Relaxed structures: Cmcm TaB(010) on R-3m TlSbTe2(10-14)

4 cells of TaB(010) on 1 of TlSbTe2(10-14), with [101] along [1-210]; the film is strained by +3.1% and −2.7% in the plane and +0.2% along its normal. The learned potential PET-MAD placed the film on the substrate, for up to three pairs of terminations. DFT then relaxed up to 6 Å on each side of the interface, with the rest of the substrate held and the rest of the film rigid, and the same atoms of each slab alone.

The interface (24 B, 7 Sb, 24 Ta, 14 Te and 7 Tl atoms), relaxed in r2SCAN+rVV10:
76
Lattice="4.4486 0 0 0 9.302 0 0 0 46.08" pbc="T T F"
Te 2.215 8.529 6.547
Tl 4.444 5.963 6.577
Sb 4.447 1.208 6.829
Te 2.215 3.542 6.794
Te 4.442 1.358 9.681
Sb 2.216 3.582 9.711
Tl 2.221 8.142 9.831
Te 4.444 5.654 9.906
Te 2.224 3.304 12.938
Tl 0 0.792 13.061
Sb 0 5.443 13.061
Te 2.224 7.583 13.184
Te 0 5.431 16.15
Tl 2.224 2.92 16.273
Sb 2.224 7.571 16.273
Te 0 0.408 16.396
Te 2.224 7.558 19.362
Sb 0 0.396 19.485
Tl 0 5.047 19.485
Te 2.224 2.536 19.608
Te 4.418 0.413 22.467
Sb 2.438 2.567 22.538
Te 4.395 4.698 22.656
Tl 2.242 7.19 22.815
Tl 3.754 2.684 25.579
Te 1.533 0.403 26.028
Te 1.819 5.133 26.044
Sb 3.861 7.373 25.962
Ta 0.657 1.676 28.387
Ta 2.882 4.054 28.402
Ta 0.661 6.366 28.381
Ta 2.883 8.667 28.375
B 2.898 1.715 29.18
B 0.639 4.013 29.194
B 2.887 6.359 29.221
B 0.65 8.663 29.22
B 1.77 0.539 30.161
B 3.994 2.863 30.188
B 1.77 5.191 30.168
B 3.991 7.515 30.187
Ta 3.993 0.541 30.945
Ta 1.771 2.861 30.934
Ta 3.994 5.189 30.952
Ta 1.769 7.517 30.953
Ta 1.768 0.54 32.768
Ta 3.993 2.865 32.769
Ta 1.771 5.189 32.768
Ta 3.994 7.516 32.772
B 3.994 0.539 33.496
B 1.769 2.864 33.496
B 3.994 5.19 33.496
B 1.769 7.515 33.496
B 0.657 1.703 34.551
B 2.882 4.029 34.551
B 0.657 6.354 34.551
B 2.882 8.68 34.551
Ta 2.882 1.703 35.279
Ta 0.657 4.028 35.279
Ta 2.882 6.354 35.279
Ta 0.657 8.679 35.279
Ta 0.656 1.699 37.08
Ta 2.881 4.025 37.08
Ta 0.656 6.35 37.08
Ta 2.881 8.676 37.08
B 2.88 1.7 37.834
B 0.656 4.026 37.834
B 2.88 6.351 37.834
B 0.656 8.677 37.834
B 1.768 0.534 38.819
B 3.992 2.86 38.819
B 1.768 5.185 38.819
B 3.992 7.511 38.819
Ta 3.991 0.536 39.572
Ta 1.767 2.862 39.572
Ta 3.991 5.187 39.572
Ta 1.767 7.513 39.572

The slab of R-3m TlSbTe2(10-14) alone (7 Sb, 14 Te and 7 Tl atoms), relaxed in r2SCAN+rVV10:
28
Lattice="4.4486 0 0 0 9.302 0 0 0 33.6" pbc="T T F"
Tl 4.444 5.963 7.103
Te 2.215 8.529 7.074
Te 2.215 3.542 7.321
Sb 4.447 1.208 7.356
Te 4.442 1.358 10.207
Sb 2.216 3.582 10.237
Te 4.444 5.654 10.433
Tl 2.221 8.142 10.358
Te 2.224 3.304 13.465
Tl 0 0.792 13.588
Sb 0 5.443 13.588
Te 2.224 7.583 13.711
Te 0 5.431 16.677
Tl 2.224 2.92 16.8
Sb 2.224 7.571 16.8
Te 0 0.408 16.923
Te 2.224 7.558 19.889
Sb 0 0.396 20.012
Tl 0 5.047 20.012
Te 2.224 2.536 20.135
Te 4.448 0.203 23.142
Tl 2.223 7.018 23.28
Sb 2.222 2.284 23.35
Te 4.447 4.489 23.36
Sb 4.436 4.617 26.204
Te 2.221 2.375 26.27
Te 2.22 6.654 26.505
Tl 4.444 9.149 26.452

The strained slab of Cmcm TaB(010) alone (24 B and 24 Ta atoms), relaxed in r2SCAN+rVV10:
48
Lattice="4.4486 0 0 0 9.302 0 0 0 25.6" pbc="T T F"
Ta 0.638 1.73 7.215
Ta 2.863 4.055 7.215
Ta 0.638 6.381 7.215
Ta 2.863 8.706 7.215
B 2.862 1.73 7.961
B 0.638 4.056 7.961
B 2.862 6.381 7.961
B 0.638 8.707 7.961
B 1.75 0.568 8.945
B 3.975 2.893 8.946
B 1.75 5.218 8.945
B 3.975 7.544 8.946
Ta 3.975 0.568 9.712
Ta 1.75 2.893 9.712
Ta 3.975 5.219 9.712
Ta 1.75 7.544 9.712
Ta 1.75 0.568 11.556
Ta 3.975 2.893 11.556
Ta 1.75 5.219 11.556
Ta 3.975 7.544 11.556
B 3.975 0.567 12.275
B 1.75 2.893 12.275
B 3.975 5.218 12.275
B 1.75 7.544 12.275
B 0.639 1.732 13.329
B 2.863 4.057 13.329
B 0.639 6.383 13.329
B 2.863 8.708 13.329
Ta 2.863 1.731 14.057
Ta 0.639 4.057 14.057
Ta 2.863 6.382 14.057
Ta 0.639 8.708 14.057
Ta 0.638 1.728 15.858
Ta 2.862 4.053 15.858
Ta 0.638 6.379 15.858
Ta 2.862 8.704 15.858
B 2.862 1.729 16.612
B 0.637 4.054 16.612
B 2.862 6.38 16.612
B 0.637 8.705 16.612
B 1.749 0.563 17.597
B 3.974 2.889 17.597
B 1.749 5.214 17.597
B 3.974 7.54 17.597
Ta 3.972 0.565 18.35
Ta 1.748 2.89 18.35
Ta 3.972 5.216 18.35
Ta 1.748 7.542 18.35

The interface (24 B, 7 Sb, 24 Ta, 14 Te and 7 Tl atoms), relaxed in r2SCAN+rVV10:
76
Lattice="4.4486 0 0 0 9.302 0 0 0 46.08" pbc="T T F"
Tl 4.444 5.963 6.688
Te 2.215 8.529 6.658
Sb 4.447 1.208 6.94
Te 2.215 3.542 6.905
Te 4.442 1.358 9.791
Sb 2.216 3.582 9.822
Tl 2.221 8.142 9.942
Te 4.444 5.654 10.017
Te 2.224 3.304 13.049
Tl 0 0.792 13.172
Sb 0 5.443 13.172
Te 2.224 7.583 13.295
Te 0 5.431 16.261
Tl 2.224 2.92 16.384
Sb 2.224 7.571 16.384
Te 0 0.408 16.507
Te 2.224 7.558 19.473
Sb 0 0.396 19.596
Tl 0 5.047 19.596
Te 2.224 2.536 19.719
Te 4.443 0.418 22.572
Sb 2.219 2.586 22.594
Te 4.446 4.661 22.741
Tl 2.224 7.176 22.738
Tl 4.434 7.197 25.403
Te 2.199 0.073 26.196
Sb 4.433 2.536 26.176
Te 2.214 5.015 26.202
B 1.063 1.405 27.956
B 3.347 3.682 27.953
B 1.09 6.041 27.992
B 3.324 8.348 27.994
Ta 3.301 1.367 28.521
Ta 1.11 3.716 28.522
Ta 3.349 6.058 28.55
Ta 1.064 8.331 28.55
Ta 1.084 1.375 30.361
Ta 3.325 3.712 30.36
Ta 1.11 6.033 30.38
Ta 3.301 8.355 30.381
B 3.314 1.381 31.06
B 1.096 3.705 31.061
B 3.327 6.034 31.071
B 1.084 8.355 31.071
B 2.201 0.22 32.168
B 4.429 2.543 32.168
B 2.209 4.865 32.168
B 4.429 7.194 32.175
Ta 4.426 0.218 32.889
Ta 2.205 2.543 32.886
Ta 4.433 4.867 32.889
Ta 2.205 7.194 32.892
Ta 2.205 0.217 34.691
Ta 4.429 2.543 34.691
Ta 2.205 4.869 34.691
Ta 4.429 7.194 34.691
B 4.43 0.217 35.402
B 2.206 2.542 35.402
B 4.43 4.868 35.402
B 2.206 7.193 35.402
B 1.094 1.38 36.501
B 3.318 3.705 36.501
B 1.094 6.031 36.501
B 3.318 8.356 36.501
Ta 3.319 1.378 37.175
Ta 1.095 3.704 37.175
Ta 3.319 6.029 37.175
Ta 1.095 8.355 37.175
Ta 1.095 1.379 39.074
Ta 3.32 3.705 39.074
Ta 1.095 6.03 39.074
Ta 3.32 8.356 39.074
B 3.32 1.379 39.453
B 1.096 3.705 39.453
B 3.32 6.03 39.453
B 1.096 8.356 39.453

The strained slab of Cmcm TaB(010) alone (24 B and 24 Ta atoms), relaxed in r2SCAN+rVV10:
48
Lattice="4.4486 0 0 0 9.302 0 0 0 25.6" pbc="T T F"
B 1.091 1.383 7.043
B 3.316 3.708 7.043
B 1.091 6.034 7.043
B 3.316 8.36 7.043
Ta 3.316 1.383 7.491
Ta 1.091 3.708 7.491
Ta 3.315 6.034 7.491
Ta 1.091 8.36 7.491
Ta 1.091 1.383 9.41
Ta 3.315 3.709 9.41
Ta 1.091 6.034 9.41
Ta 3.315 8.36 9.41
B 3.315 1.383 10.053
B 1.091 3.709 10.053
B 3.315 6.034 10.053
B 1.091 8.36 10.053
B 2.203 0.22 11.194
B 4.428 2.546 11.194
B 2.203 4.871 11.194
B 4.428 7.197 11.194
Ta 4.428 0.22 11.902
Ta 2.203 2.546 11.902
Ta 4.428 4.871 11.902
Ta 2.203 7.197 11.902
Ta 2.203 0.221 13.707
Ta 4.428 2.546 13.707
Ta 2.203 4.872 13.707
Ta 4.428 7.197 13.707
B 4.428 0.22 14.419
B 2.204 2.545 14.419
B 4.428 4.871 14.419
B 2.204 7.196 14.419
B 1.092 1.383 15.518
B 3.316 3.709 15.518
B 1.092 6.034 15.518
B 3.316 8.36 15.518
Ta 3.317 1.382 16.192
Ta 1.093 3.707 16.192
Ta 3.317 6.033 16.192
Ta 1.093 8.358 16.192
Ta 1.094 1.382 18.091
Ta 3.318 3.708 18.091
Ta 1.094 6.033 18.091
Ta 3.318 8.359 18.091
B 3.318 1.382 18.47
B 1.094 3.708 18.47
B 3.318 6.033 18.47
B 1.094 8.359 18.47
